Relaxed surfaces of Os4TlSb12 (Im-3)

Miller indices refer to the conventional cell with roughly a = 9.4 Å. A slab's termination, or an adsorbate's site, needn't be the most stable one. Unless it was free, the lattice is the bulk crystal's, which may come from another functional.

A (100) slab with O added as an adsorbate (OOs8Sb24Tl2), relaxed in RPBE with the first 17 atoms held:
35
Lattice="9.5259 0 0 0 9.5259 0 0 0 22.4317" pbc="T T F"
Sb 3.202 0 6.061
Sb 6.324 0 6.061
Sb 4.763 3.308 6.249
Sb 4.763 6.218 6.249
Os 2.428 2.335 6.909
Os 7.097 2.335 6.909
Os 2.428 7.191 6.909
Os 7.097 7.191 6.909
Sb 0 1.467 7.603
Sb 1.501 4.763 7.609
Sb 8.025 4.763 7.609
Sb 0 8.059 7.603
Sb 3.269 1.537 9.219
Sb 6.257 1.537 9.219
Tl 4.763 4.763 9.219
Sb 3.269 7.988 9.219
Sb 6.257 7.988 9.219
Sb 0 1.484 10.699
Sb 1.501 4.763 10.714
Sb 8.025 4.763 10.714
Sb 0 8.042 10.699
Os 2.387 2.359 11.67
Os 7.139 2.359 11.67
Os 2.387 7.166 11.67
Os 7.139 7.166 11.67
Sb 4.763 3.292 12.168
Sb 4.763 6.234 12.168
Sb 3.026 0 12.436
Sb 6.5 0 12.436
O 4.763 0 13.483
Sb 1.488 3.304 13.994
Sb 8.038 3.304 13.994
Sb 1.488 6.222 13.994
Sb 8.038 6.222 13.994
Tl 0 0 14.052

A (100) slab with O added as an adsorbate (OOs8Sb24Tl2), relaxed in RPBE with the first 17 atoms held:
35
Lattice="9.5259 0 0 0 9.5259 0 0 0 22.4317" pbc="T T F"
Sb 1.466 3.297 5.998
Sb 8.06 3.297 5.998
Sb 1.466 6.229 5.998
Sb 8.06 6.229 5.998
Tl 0 0 6.078
Sb 3.251 0 7.646
Sb 6.275 0 7.646
Sb 4.763 3.315 7.815
Sb 4.763 6.211 7.815
Os 2.381 2.381 8.331
Os 7.144 2.381 8.331
Os 2.381 7.144 8.331
Os 7.144 7.144 8.331
Sb 0 1.494 9.175
Sb 1.537 4.763 9.219
Sb 7.988 4.763 9.219
Sb 0 8.032 9.175
Sb 3.258 1.526 10.773
Sb 6.267 1.526 10.771
Sb 3.259 8 10.772
Sb 6.27 8 10.773
Tl 4.761 4.763 10.898
Sb 0 1.48 12.323
Sb 1.508 4.764 12.317
Sb 8.018 4.763 12.316
Sb 0.001 8.048 12.331
Os 2.408 2.349 13.071
Os 7.117 2.349 13.069
Os 2.41 7.178 13.071
Os 7.118 7.178 13.072
Sb 4.764 3.279 13.785
Sb 4.763 6.246 13.783
Sb 2.997 0 13.973
Sb 6.53 0.001 13.973
O 4.764 0.008 14.988

A (100) slab with O added as an adsorbate (OOs8Sb24Tl2), relaxed in RPBE with the first 17 atoms held:
35
Lattice="9.5259 0 0 0 9.5259 0 0 0 22.4317" pbc="T T F"
Sb 1.466 3.297 5.998
Sb 8.06 3.297 5.998
Sb 1.466 6.229 5.998
Sb 8.06 6.229 5.998
Tl 0 0 6.078
Sb 3.251 0 7.646
Sb 6.275 0 7.646
Sb 4.763 3.315 7.815
Sb 4.763 6.211 7.815
Os 2.381 2.381 8.331
Os 7.144 2.381 8.331
Os 2.381 7.144 8.331
Os 7.144 7.144 8.331
Sb 0 1.494 9.175
Sb 1.537 4.763 9.219
Sb 7.988 4.763 9.219
Sb 0 8.032 9.175
Sb 6.201 1.499 10.746
Sb 3.272 8.039 10.747
Sb 3.2 1.568 10.822
Sb 6.26 7.985 10.756
Tl 4.782 4.72 10.866
Sb 9.463 1.441 12.247
Sb 1.487 4.813 12.262
Sb 8.006 4.752 12.324
Sb 9.519 8.038 12.337
Os 7.078 2.334 13.03
Os 2.424 7.204 13.029
Os 7.093 7.171 13.065
Os 2.223 2.433 13.509
Sb 4.745 6.228 13.735
Sb 4.779 3.31 13.814
Sb 6.334 9.522 13.878
Sb 3.298 9.49 13.955
O 1.426 2.785 15.009
